Relaxed point defects in RhRu (Pmma)

Each is one defect in a periodic cell, named by the atoms that it adds and removes. Nearby atoms may have rearranged, and its site needn't be the most stable one. Unless it was free, the lattice is the bulk crystal's, which may come from another functional.

One Ru vacancy (Rh24Ru23), relaxed in r2SCAN:
47
Lattice="0 8.1013 -4.6958 0 8.1013 4.6958 8.5775 0 4.6958" pbc="T T T"
Rh 1.072 8.12 -3.895
Ru 1.072 4.071 -1.594
Ru 1.072 6.767 -1.59
Ru 1.072 12.136 -1.59
Rh 3.216 5.409 -0.77
Rh 3.192 8.122 -0.802
Rh 3.192 10.781 -0.802
Rh 1.072 2.682 0.801
Rh 1.072 5.399 0.771
Rh 5.361 5.401 0.769
Rh 1.072 8.101 0.768
Rh 5.365 8.115 0.768
Rh 1.072 10.802 0.768
Rh 5.365 10.788 0.768
Rh 1.072 13.504 0.771
Ru 3.219 1.35 1.596
Ru 3.202 4.04 1.587
Ru 3.23 6.751 1.578
Ru 7.52 6.762 1.587
Ru 3.202 9.452 1.573
Ru 7.503 9.452 1.596
Ru 3.23 12.152 1.578
Ru 3.202 14.863 1.587
Ru 5.332 1.35 3.113
Ru 5.355 4.043 3.114
Ru 1.072 6.731 3.102
Ru 5.367 6.759 3.114
Ru 1.072 9.452 3.104
Ru 5.39 9.452 3.113
Ru 5.367 12.145 3.114
Ru 5.355 14.86 3.114
Rh 7.512 2.699 3.922
Rh 3.216 5.393 3.926
Rh 7.506 5.409 3.926
Rh 3.21 8.103 3.922
Rh 7.53 8.122 3.894
Rh 3.21 10.8 3.922
Rh 7.53 10.781 3.894
Rh 7.506 13.494 3.926
Rh 5.361 5.401 5.465
Rh 5.357 8.115 5.464
Rh 5.357 10.788 5.464
Ru 7.52 4.04 6.283
Ru 7.492 6.751 6.274
Ru 7.52 9.452 6.269
Ru 7.492 12.152 6.274
Rh 7.512 8.103 8.618

One Rh vacancy (Rh23Ru24), relaxed in r2SCAN:
47
Lattice="0 8.1013 -4.6958 0 8.1013 4.6958 8.5775 0 4.6958" pbc="T T T"
Ru 1.072 4.044 -1.581
Ru 1.072 6.78 -1.624
Ru 1.072 9.422 -1.624
Ru 1.072 12.159 -1.581
Rh 3.211 5.396 -0.771
Rh 3.21 8.101 -0.761
Rh 3.211 10.806 -0.771
Rh 1.072 2.663 0.776
Rh 1.072 5.421 0.769
Rh 5.368 5.406 0.771
Rh 1.072 8.101 0.778
Rh 5.371 8.101 0.769
Rh 1.072 10.782 0.769
Rh 5.368 10.797 0.771
Rh 1.072 13.539 0.776
Ru 3.174 1.283 1.576
Ru 3.208 4.051 1.595
Ru 3.219 6.758 1.596
Ru 7.548 6.818 1.576
Ru 3.219 9.445 1.596
Ru 7.548 9.384 1.576
Ru 3.208 12.151 1.595
Ru 3.174 14.92 1.576
Ru 5.349 1.35 3.103
Ru 5.361 4.051 3.107
Ru 1.072 6.761 3.137
Ru 5.373 6.751 3.103
Ru 1.072 9.441 3.137
Ru 5.373 9.451 3.103
Ru 5.361 12.152 3.107
Ru 5.349 14.853 3.103
Rh 7.518 2.696 3.931
Rh 3.204 5.406 3.931
Rh 7.511 5.396 3.924
Rh 7.512 8.101 3.935
Rh 3.204 10.797 3.931
Rh 7.511 10.806 3.924
Rh 7.518 13.507 3.931
Rh 3.2 8.101 3.961
Rh 5.353 5.406 5.467
Rh 5.351 8.101 5.465
Rh 5.353 10.797 5.467
Ru 7.514 4.051 6.291
Ru 7.503 6.758 6.292
Ru 7.503 9.445 6.292
Ru 7.514 12.151 6.291
Rh 7.522 8.101 8.657
